Relaxed crystal structures

In2Si5N8 (Pmn21), relaxed in r2SCAN:
{"group": "Pmn2_1", "cell": {"a": 5.758, "b": 6.855, "c": 9.308}, "sites": [["In", "2a", 0, 0.9522, 0.02], ["In", "2a", 0, 0.974, 0.3391], ["Si", "4b", 0.2498, 0.6505, 0.6802], ["Si", "2a", 0, 0.0503, 0.6782], ["Si", "2a", 0, 0.4247, 0.4593], ["Si", "2a", 0, 0.4043, 0.903], ["N", "2a", 0, 0.1867, 0.5213], ["N", "4b", 0.2447, 0.9011, 0.6746], ["N", "4b", 0.2474, 0.4476, 0.0089], ["N", "2a", 0, 0.5669, 0.7629], ["N", "2a", 0, 0.1685, 0.8418], ["N", "2a", 0, 0.4153, 0.2724]]}

InSi2N3 (Cmc21), relaxed in r2SCAN:
{"group": "Cmc2_1", "cell": {"a": 9.609, "b": 5.697, "c": 5.029}, "sites": [["In", "4a", 0, 0.6587, 0.28], ["Si", "8b", 0.1751, 0.1368, 0.3186], ["N", "8b", 0.2359, 0.1258, 0.6557], ["N", "4a", 0, 0.1344, 0.3207]]}

InHf2N3 (P-3m1), relaxed in r2SCAN:
{"group": "P-3m1", "cell": {"a": 3.247, "c": 9.281}, "sites": [["N", "1a", 0, 0, 0], ["Hf", "2d", "1/3", "2/3", 0.1529], ["N", "2d", "1/3", "2/3", 0.7449], ["In", "1b", 0, 0, 0.5]]}

InAlN2 (Pmc21), relaxed in r2SCANh:
{"group": "Pmc2_1", "cell": {"a": 3.287, "b": 5.757, "c": 5.355}, "sites": [["Al", "2a", 0, 0.3395, 0], ["In", "2b", 0.5, 0.8239, -0.0017], ["N", "2a", 0, 0.3654, 0.3505], ["N", "2b", 0.5, 0.8111, 0.4045]]}

InTh2N3 (P3m1), relaxed in r2SCAN:
{"group": "P3m1", "cell": {"a": 3.758, "c": 9.772}, "sites": [["N", "1a", 0, 0, 0], ["Th", "1b", "1/3", "2/3", 0.1289], ["Th", "1c", "2/3", "1/3", 0.809], ["N", "1c", "2/3", "1/3", 0.2489], ["N", "1b", "1/3", "2/3", 0.7454], ["In", "1a", 0, 0, 0.4254]]}

KTh2N3 (P-3m1), relaxed in r2SCAN:
{"group": "P-3m1", "cell": {"a": 3.743, "c": 9.466}, "sites": [["K", "1a", 0, 0, 0], ["Th", "2d", "1/3", "2/3", 0.3331], ["N", "1b", 0, 0, 0.5], ["N", "2d", "1/3", "2/3", 0.7691]]}
